Relaxed structures: Pnma Sb2Se3(100) on Cmce BaB2Se6(001)

2 cells of Sb2Se3(100) on 2 of BaB2Se6(001), with [010] along [010]; the film is strained by −3.0% and −3.6% in the plane and +3.7% along its normal. The learned potential PET-MAD placed the film on the substrate, for up to three pairs of terminations. DFT then relaxed up to 6 Å on each side of the interface, with the rest of the substrate held and the rest of the film rigid, and the same atoms of each slab alone.

The interface (16 B, 8 Ba, 32 Sb and 96 Se atoms), relaxed in r2SCAN+rVV10:
152
Lattice="-4.3375 6.3585 0 -9.3212 -6.3585 0 0 0 60.48" pbc="T T F"
Se -5.186 -2.417 7.79
Se -2.694 3.942 7.79
Se -8.896 -3.186 8.149
Se -6.405 3.172 8.149
Se -9.944 0.757 8.155
Se -3.114 0.757 8.155
B -5.754 -3.843 9.158
B -10.48 -2.409 9.156
B -3.65 -2.409 9.156
B -3.262 2.515 9.158
Ba -6.852 0.021 9.524
Ba -0.023 0.021 9.524
Se -7.522 -3.446 10.078
Se -10.211 -0.619 10.082
Se -3.382 -0.619 10.082
Se -5.031 2.913 10.078
Se -8.679 2.708 10.685
Se -1.85 2.708 10.685
Se -6.39 -0.644 12.916
Se -3.898 5.715 12.916
Se -8.173 -3.853 13.38
Se -9.581 -0.155 13.38
Se -2.752 -0.155 13.38
Se -5.681 2.506 13.38
B -8.262 -5.636 14.354
Ba -4.661 -3.179 14.354
B -7.888 -0.722 14.354
B -1.059 -0.723 14.354
B -5.77 0.723 14.354
Ba -2.169 3.179 14.354
Se -7.978 -2.506 15.329
Se -10.907 0.155 15.329
Se -4.077 0.155 15.329
Se -5.486 3.853 15.329
Se -7.269 0.644 15.793
Se -0.439 0.644 15.793
Se -5.1 -2.535 18.065
Se -2.608 3.823 18.065
Se -8.738 -3.025 18.529
Se -10.146 0.674 18.529
Se -3.317 0.673 18.529
Se -6.246 3.334 18.529
B -5.72 -3.902 19.504
B -10.431 -2.457 19.504
B -3.602 -2.457 19.504
Ba -6.829 0 19.504
Ba 0 0 19.504
B -3.228 2.457 19.504
Se -7.413 -3.334 20.478
Se -10.342 -0.673 20.478
Se -3.512 -0.673 20.478
Se -4.921 3.025 20.478
Se -8.559 2.535 20.942
Se -1.73 2.535 20.942
Se -13.261 -0.529 23.142
Se -6.492 -0.567 23.184
Se -2.842 -0.249 23.661
Se -5.583 2.536 23.678
Se -7.98 -3.82 23.803
Se -9.65 -0.299 23.832
Ba -8.96 3.194 24.351
Ba -2.218 3.16 24.418
B -1.087 -0.676 24.601
B -5.806 0.757 24.639
B -8.274 -5.628 24.685
B -7.885 -0.717 24.743
Se -4.164 0.056 25.615
Se -5.38 3.91 25.608
Se -11.052 -0.054 25.745
Se -7.735 -2.478 25.759
Se -0.529 0.731 25.995
Se -7.294 0.75 26.073
Se -2.272 -1.062 28.549
Se -4.421 2.116 28.556
Se -10.131 -4.064 29.378
Se -12.3 -0.916 29.369
Sb -4.779 -0.433 29.455
Sb -6.924 2.746 29.462
Sb -0.804 -0.047 30.625
Se -5.331 -3.154 30.695
Se -7.495 0.033 30.688
Sb -2.971 3.127 30.663
Sb -8.208 -2.78 31.677
Sb -10.378 0.398 31.678
Se -3.905 0.15 31.817
Se -6.065 3.34 31.822
Se -8.358 -5.213 32.809
Se -10.526 -2.033 32.82
Sb -4.39 -2.509 33.033
Sb -6.549 0.672 33.026
Se -6.999 -1.959 33.889
Se -9.168 1.218 33.886
Se -1.279 -0.385 34.834
Se -3.448 2.794 34.834
Sb -10.196 -4.127 35.653
Sb -12.365 -0.948 35.653
Se -4.76 -0.419 35.841
Se -6.929 2.761 35.841
Se -7.517 -4.643 36.854
Se -9.686 -1.464 36.854
Sb -2.528 -1.226 37.074
Sb -4.697 1.953 37.074
Sb -6.747 -1.779 37.824
Sb -8.915 1.401 37.824
Se -1.763 1.634 38.043
Se -3.932 4.813 38.043
Se -4.519 -2.586 39.06
Se -6.688 0.594 39.06
Sb -8.401 -5.237 39.25
Sb -10.57 -2.057 39.25
Se -7.998 -2.618 40.063
Se -10.166 0.561 40.063
Se -2.255 -1.028 41.06
Se -4.424 2.151 41.06
Sb -4.828 -0.468 41.878
Sb -6.997 2.711 41.878
Se -10.261 -4.176 42.07
Se -12.43 -0.997 42.07
Se -5.339 -3.138 43.076
Se -7.508 0.042 43.076
Sb -1.01 -0.19 43.297
Sb -3.178 2.99 43.297
Sb -8.28 -2.82 44.049
Sb -10.449 0.36 44.049
Se -3.938 0.124 44.269
Se -6.107 3.303 44.269
Se -8.336 -5.189 45.283
Se -10.505 -2.01 45.283
Sb -4.457 -2.545 45.469
Sb -6.625 0.634 45.469
Se -7.026 -1.976 46.288
Se -9.195 1.203 46.288
Se -1.279 -0.385 47.272
Se -3.448 2.794 47.272
Sb -10.164 -4.119 48.139
Sb -12.333 -0.939 48.139
Se -4.825 -0.471 48.36
Se -6.994 2.708 48.36
Se -7.488 -4.624 49.333
Se -9.657 -1.445 49.333
Sb -2.49 -1.207 49.497
Sb -4.658 1.972 49.497
Sb -6.571 -1.661 50.541
Sb -8.739 1.518 50.541
Se -1.8 1.589 50.463
Se -3.969 4.768 50.463
Sb -8.347 -5.202 51.701
Sb -10.516 -2.023 51.701
Se -4.398 -2.508 51.798
Se -6.566 0.671 51.798
Se -8.043 -2.668 52.671
Se -10.212 0.511 52.671

The strained slab of Pnma Sb2Se3(100) alone (32 Sb and 48 Se atoms), relaxed in r2SCAN+rVV10:
80
Lattice="-4.3375 6.3585 0 -9.3212 -6.3585 0 0 0 38.4" pbc="T T F"
Se -2.251 -1.052 7.112
Se -4.42 2.127 7.113
Se -10.101 -4.077 7.975
Se -12.27 -0.898 7.975
Sb -4.719 -0.406 8.068
Sb -6.889 2.774 8.067
Sb -0.772 -0.043 9.236
Sb -2.94 3.137 9.236
Se -5.323 -3.149 9.32
Se -7.492 0.03 9.32
Sb -8.191 -2.775 10.294
Sb -10.36 0.405 10.293
Se -3.875 0.169 10.433
Se -6.045 3.348 10.433
Se -8.36 -5.22 11.417
Se -10.529 -2.041 11.417
Sb -4.375 -2.503 11.645
Sb -6.545 0.675 11.646
Se -6.989 -1.956 12.509
Se -9.158 1.224 12.508
Se -1.261 -0.371 13.466
Se -3.43 2.808 13.466
Sb -10.179 -4.113 14.284
Sb -12.347 -0.934 14.284
Se -4.742 -0.405 14.473
Se -6.911 2.774 14.473
Se -7.499 -4.63 15.486
Se -9.668 -1.45 15.486
Sb -2.51 -1.213 15.705
Sb -4.679 1.967 15.705
Sb -6.729 -1.765 16.456
Sb -8.898 1.414 16.456
Se -1.745 1.647 16.675
Se -3.914 4.827 16.675
Se -4.502 -2.572 17.691
Se -6.67 0.607 17.691
Sb -8.384 -5.223 17.881
Sb -10.553 -2.044 17.881
Se -7.98 -2.604 18.694
Se -10.149 0.575 18.694
Se -2.238 -1.015 19.692
Se -4.407 2.165 19.692
Sb -4.811 -0.454 20.51
Sb -6.98 2.725 20.51
Se -10.244 -4.163 20.701
Se -12.413 -0.983 20.701
Se -5.322 -3.124 21.707
Se -7.491 0.055 21.707
Sb -0.992 -0.176 21.929
Sb -3.161 3.003 21.929
Sb -8.263 -2.806 22.681
Sb -10.432 0.373 22.681
Se -3.921 0.138 22.901
Se -6.089 3.317 22.901
Se -8.319 -5.175 23.915
Se -10.488 -1.996 23.915
Sb -4.439 -2.532 24.101
Sb -6.608 0.648 24.101
Se -7.008 -1.962 24.92
Se -9.177 1.217 24.92
Se -1.261 -0.371 25.904
Se -3.43 2.808 25.904
Sb -10.146 -4.105 26.771
Sb -12.315 -0.926 26.771
Se -4.807 -0.457 26.992
Se -6.976 2.722 26.992
Se -7.471 -4.61 27.964
Se -9.64 -1.431 27.964
Sb -2.472 -1.194 28.128
Sb -4.641 1.986 28.128
Se -1.783 1.603 29.095
Se -3.952 4.782 29.095
Sb -6.553 -1.648 29.173
Sb -8.722 1.532 29.173
Sb -8.33 -5.188 30.333
Sb -10.498 -2.009 30.333
Se -4.38 -2.494 30.43
Se -6.549 0.685 30.43
Se -8.026 -2.654 31.302
Se -10.194 0.525 31.302
